Relaxed point defects in BiYCl6 (R-3)

Each is one defect in a periodic cell, named by the atoms that it adds and removes. Nearby atoms may have rearranged, and its site needn't be the most stable one. Unless it was free, the lattice is the bulk crystal's, which may come from another functional.

Ca in place of one Y atom (Bi6CaCl36Y5, charge +1), relaxed in r2SCAN+rVV10:
48
Lattice="-3.2513 -9.3857 6.0959 -9.7539 1.8771 6.0959 -9.7539 -1.8771 -6.0959" pbc="T T T"
Cl -11.947 -1.768 -4.534
Y -12.967 -3.752 -3.064
Cl -10.991 -7.527 -1.674
Cl -7.536 -1.888 -1.685
Cl -13.989 -5.655 -1.575
Cl -10.78 -3.636 -1.617
Cl -14.199 -1.905 -1.645
Bi -9.681 -5.636 -0.153
Bi -6.389 -0.039 -0.108
Bi -12.868 -11.045 0.191
Cl -8.405 -3.734 1.158
Cl -15.062 -3.715 1.4
Cl -11.991 -1.929 1.41
Cl -15.034 -7.567 1.488
Cl -8.687 -7.577 1.489
Cl -5.363 -1.957 1.468
Cl -18.365 -1.893 1.515
Cl -15.16 0.06 1.534
Cl -11.726 -9.222 1.557
Cl -18.437 -5.559 1.575
Cl -5.563 -5.473 1.658
Cl -11.737 -5.413 1.716
Cl -9.639 0.266 2.803
Y -6.554 -7.428 3.001
Ca -9.98 -2.732 2.971
Y -16.132 -1.92 2.976
Y -13.004 -7.347 3.08
Cl -10.88 -0.154 4.316
Cl -17.207 -3.832 4.449
Cl -7.739 -2 4.431
Cl -10.758 -7.496 4.506
Cl -4.382 -7.518 4.524
Cl -17.327 -7.397 4.465
Cl -13.95 -1.894 4.498
Cl -7.526 -9.488 4.597
Cl -13.867 -9.321 4.627
Cl -7.75 -5.733 4.592
Cl -14.218 -5.604 4.582
Cl -20.435 -9.328 4.705
Cl -10.803 -4.148 4.981
Bi -16.269 -9.404 5.979
Bi -6.542 -3.73 6.008
Bi -13.05 -3.81 6.241
Cl -11.797 -1.679 7.426
Cl -8.644 -7.518 7.628
Cl -15.276 -7.389 7.557
Cl -12.018 -5.862 7.735
Y -9.753 -5.607 9.114
